Relaxed surfaces of Cr11Se18 (P2/m)

Miller indices refer to the conventional cell with roughly a = 10.8 Å, b = 3.6 Å, c = 17.5 Å, beta = 104.0°. A slab's termination, or an adsorbate's site, needn't be the most stable one. Unless it was free, the lattice is the bulk crystal's, which may come from another functional.

A (001) slab (11 Cr and 18 Se atoms, net moment 30 μB), relaxed in RPBE:
29
Lattice="3.6528 0 0 0 10.9812 0 0 0 30.9982" pbc="T T F"
Se 1.826 1.11 7.42
Se 0 8.989 8.122
Cr 0 0.379 8.777
Se 1.826 5.905 9.1
Cr 1.826 8.286 9.737
Se 0 2.789 10.177
Cr 0 5.294 10.781
Se 1.826 10.782 10.83
Se 0 7.782 11.458
Cr 1.826 2.316 11.844
Se 1.826 4.687 12.483
Cr 0 10.144 12.571
Se 0 1.543 13.445
Se 1.826 9.49 14.325
Cr 0 0 15.499
Se 1.826 1.492 16.673
Se 0 9.439 17.553
Cr 0 0.837 18.428
Se 1.826 6.294 18.515
Cr 1.826 8.665 19.155
Se 0 3.199 19.54
Se 1.826 0.2 20.168
Cr 0 5.687 20.217
Se 0 8.192 20.822
Cr 1.826 2.695 21.261
Se 1.826 5.076 21.898
Cr 0 10.602 22.221
Se 0 1.992 22.876
Se 1.826 9.871 23.578

A (001) slab with H added as an adsorbate (22 Cr, 1 H and 36 Se atoms, net moment 61 μB), relaxed in RPBE with the first 30 atoms held:
59
Lattice="7.3056 0 0 0 10.9812 0 0 0 30.9982" pbc="T T F"
Se 1.826 1.11 6.17
Se 5.479 1.11 6.17
Se 0 8.989 6.872
Se 3.653 8.989 6.872
Cr 0 0.379 7.527
Cr 3.653 0.379 7.527
Se 1.826 5.905 7.85
Se 5.479 5.905 7.85
Cr 1.826 8.286 8.487
Cr 5.479 8.286 8.487
Se 0 2.789 8.927
Se 3.653 2.789 8.927
Cr 0 5.294 9.531
Cr 3.653 5.294 9.531
Se 1.826 10.782 9.58
Se 5.479 10.782 9.58
Se 0 7.782 10.208
Se 3.653 7.782 10.208
Cr 1.826 2.316 10.594
Cr 5.479 2.316 10.594
Se 1.826 4.687 11.233
Se 5.479 4.687 11.233
Cr 0 10.144 11.321
Cr 3.653 10.144 11.321
Se 0 1.543 12.195
Se 3.653 1.543 12.195
Se 1.826 9.49 13.075
Se 5.479 9.49 13.075
Cr 0 0 14.249
Cr 3.653 0 14.249
Se 1.826 1.493 15.434
Se 5.479 1.493 15.437
Se 3.654 9.43 16.303
Se 7.304 9.43 16.303
Cr 0.014 0.836 17.167
Cr 3.638 0.836 17.167
Se 1.826 6.277 17.265
Se 5.479 6.281 17.272
Cr 1.826 8.654 17.895
Cr 5.479 8.656 17.904
Se 3.657 3.179 18.313
Se 7.302 3.179 18.313
Se 1.826 0.184 18.907
Se 5.479 0.182 18.958
Cr 0.001 5.662 18.965
Cr 3.652 5.662 18.965
Se 0.003 8.176 19.576
Se 3.649 8.176 19.576
Cr 1.826 2.658 20.024
Cr 5.479 2.688 20.044
Se 1.826 5.046 20.656
Se 5.479 5.067 20.659
Cr 3.735 10.545 20.894
Cr 7.224 10.545 20.894
Se 0.001 1.932 21.634
Se 3.652 1.932 21.634
H 1.826 8.52 22.3
Se 5.479 9.789 22.323
Se 1.826 9.995 22.502

A (001) slab with OH added as an adsorbate (22 Cr, 1 H, 1 O and 36 Se atoms, net moment 61 μB), relaxed in RPBE with the first 30 atoms held:
60
Lattice="7.3056 0 0 0 10.9812 0 0 0 30.9982" pbc="T T F"
Se 1.826 1.11 6.17
Se 5.479 1.11 6.17
Se 0 8.989 6.872
Se 3.653 8.989 6.872
Cr 0 0.379 7.527
Cr 3.653 0.379 7.527
Se 1.826 5.905 7.85
Se 5.479 5.905 7.85
Cr 1.826 8.286 8.487
Cr 5.479 8.286 8.487
Se 0 2.789 8.927
Se 3.653 2.789 8.927
Cr 0 5.294 9.531
Cr 3.653 5.294 9.531
Se 1.826 10.782 9.58
Se 5.479 10.782 9.58
Se 0 7.782 10.208
Se 3.653 7.782 10.208
Cr 1.826 2.316 10.594
Cr 5.479 2.316 10.594
Se 1.826 4.687 11.233
Se 5.479 4.687 11.233
Cr 0 10.144 11.321
Cr 3.653 10.144 11.321
Se 0 1.543 12.195
Se 3.653 1.543 12.195
Se 1.826 9.49 13.075
Se 5.479 9.49 13.075
Cr 0 0 14.249
Cr 3.653 0 14.249
Se 1.824 1.508 15.428
Se 5.478 1.504 15.432
Se 3.653 9.451 16.316
Se 7.303 9.452 16.317
Cr 0.014 0.862 17.166
Cr 3.637 0.86 17.166
Se 1.826 6.305 17.294
Se 5.478 6.313 17.296
Cr 1.825 8.686 17.915
Cr 5.477 8.686 17.924
Se 3.66 3.213 18.321
Se 7.298 3.212 18.321
Se 1.826 0.218 18.911
Se 5.471 0.222 18.942
Cr 3.656 5.693 18.995
Cr 7.301 5.693 18.993
Se 0.004 8.214 19.598
Se 3.646 8.214 19.6
Cr 1.827 2.698 20.021
Cr 5.479 2.708 20.046
Se 1.825 5.073 20.672
Se 5.479 5.085 20.686
Cr 3.734 10.569 20.89
Cr 7.226 10.565 20.895
Se 0.014 1.95 21.644
Se 3.641 1.955 21.643
Se 5.479 9.815 22.326
Se 1.83 10.155 22.502
O 1.88 8.3 22.668
H 1.523 8.123 23.559

A (001) slab with OH added as an adsorbate (22 Cr, 1 H, 1 O and 36 Se atoms, net moment 61 μB), relaxed in RPBE with the first 30 atoms held:
60
Lattice="7.3056 0 0 0 10.9812 0 0 0 30.9982" pbc="T T F"
Se 1.826 1.11 6.17
Se 5.479 1.11 6.17
Se 0 8.989 6.872
Se 3.653 8.989 6.872
Cr 0 0.379 7.527
Cr 3.653 0.379 7.527
Se 1.826 5.905 7.85
Se 5.479 5.905 7.85
Cr 1.826 8.286 8.487
Cr 5.479 8.286 8.487
Se 0 2.789 8.927
Se 3.653 2.789 8.927
Cr 0 5.294 9.531
Cr 3.653 5.294 9.531
Se 1.826 10.782 9.58
Se 5.479 10.782 9.58
Se 0 7.782 10.208
Se 3.653 7.782 10.208
Cr 1.826 2.316 10.594
Cr 5.479 2.316 10.594
Se 1.826 4.687 11.233
Se 5.479 4.687 11.233
Cr 0 10.144 11.321
Cr 3.653 10.144 11.321
Se 0 1.543 12.195
Se 3.653 1.543 12.195
Se 1.826 9.49 13.075
Se 5.479 9.49 13.075
Cr 0 0 14.249
Cr 3.653 0 14.249
Se 1.829 1.506 15.428
Se 5.48 1.504 15.43
Se 3.656 9.448 16.32
Se 7.299 9.449 16.321
Cr 0.015 0.86 17.167
Cr 3.637 0.861 17.167
Se 1.826 6.304 17.285
Se 5.478 6.316 17.322
Cr 1.826 8.686 17.907
Cr 5.476 8.698 17.939
Se 0.001 3.207 18.33
Se 3.663 3.21 18.33
Se 1.829 0.218 18.908
Se 5.483 0.233 18.942
Cr 0.016 5.677 18.994
Cr 3.636 5.686 18.998
Se 0.015 8.208 19.604
Se 3.633 8.214 19.611
Cr 1.834 2.683 20.033
Cr 5.479 2.714 20.059
Se 1.827 5.062 20.694
Se 5.479 5.091 20.679
Cr 3.734 10.574 20.905
Cr 7.211 10.551 20.886
Se 0.014 1.936 21.644
Se 3.652 1.952 21.648
Se 1.81 9.729 22.329
Se 5.473 9.848 22.346
H 1.47 0.649 23.608
O 1.77 10.734 23.867

A (001) slab (22 Cr and 36 Se atoms, net moment 60 μB), relaxed in RPBE with the first 30 atoms held:
58
Lattice="7.3056 0 0 0 10.9812 0 0 0 30.9982" pbc="T T F"
Se 1.826 1.11 6.17
Se 5.479 1.11 6.17
Se 0 8.989 6.872
Se 3.653 8.989 6.872
Cr 0 0.379 7.527
Cr 3.653 0.379 7.527
Se 1.826 5.905 7.85
Se 5.479 5.905 7.85
Cr 1.826 8.286 8.487
Cr 5.479 8.286 8.487
Se 0 2.789 8.927
Se 3.653 2.789 8.927
Cr 0 5.294 9.531
Cr 3.653 5.294 9.531
Se 1.826 10.782 9.58
Se 5.479 10.782 9.58
Se 0 7.782 10.208
Se 3.653 7.782 10.208
Cr 1.826 2.316 10.594
Cr 5.479 2.316 10.594
Se 1.826 4.687 11.233
Se 5.479 4.687 11.233
Cr 0 10.144 11.321
Cr 3.653 10.144 11.321
Se 0 1.543 12.195
Se 3.653 1.543 12.195
Se 1.826 9.49 13.075
Se 5.479 9.49 13.075
Cr 0 0 14.249
Cr 3.653 0 14.249
Se 1.826 1.491 15.424
Se 5.479 1.491 15.422
Se -0.001 9.438 16.302
Se 3.654 9.438 16.302
Cr 0.001 0.836 17.177
Cr 3.652 0.836 17.177
Se 1.826 6.296 17.254
Se 5.479 6.29 17.283
Cr 1.826 8.668 17.902
Cr 5.479 8.665 17.907
Se 0.004 3.197 18.293
Se 3.649 3.197 18.292
Se 1.827 0.198 18.913
Se 5.479 0.2 18.92
Cr 0.022 5.682 18.969
Cr 3.631 5.682 18.968
Se 0.002 8.191 19.571
Se 3.651 8.191 19.57
Cr 1.827 2.685 20.015
Cr 5.479 2.691 20.01
Se 5.479 5.074 20.634
Se 1.827 5.066 20.665
Cr 0.001 10.59 20.97
Cr 3.652 10.59 20.971
Se 3.655 1.981 21.627
Se 7.304 1.981 21.626
Se 1.827 9.861 22.329
Se 5.48 9.863 22.329
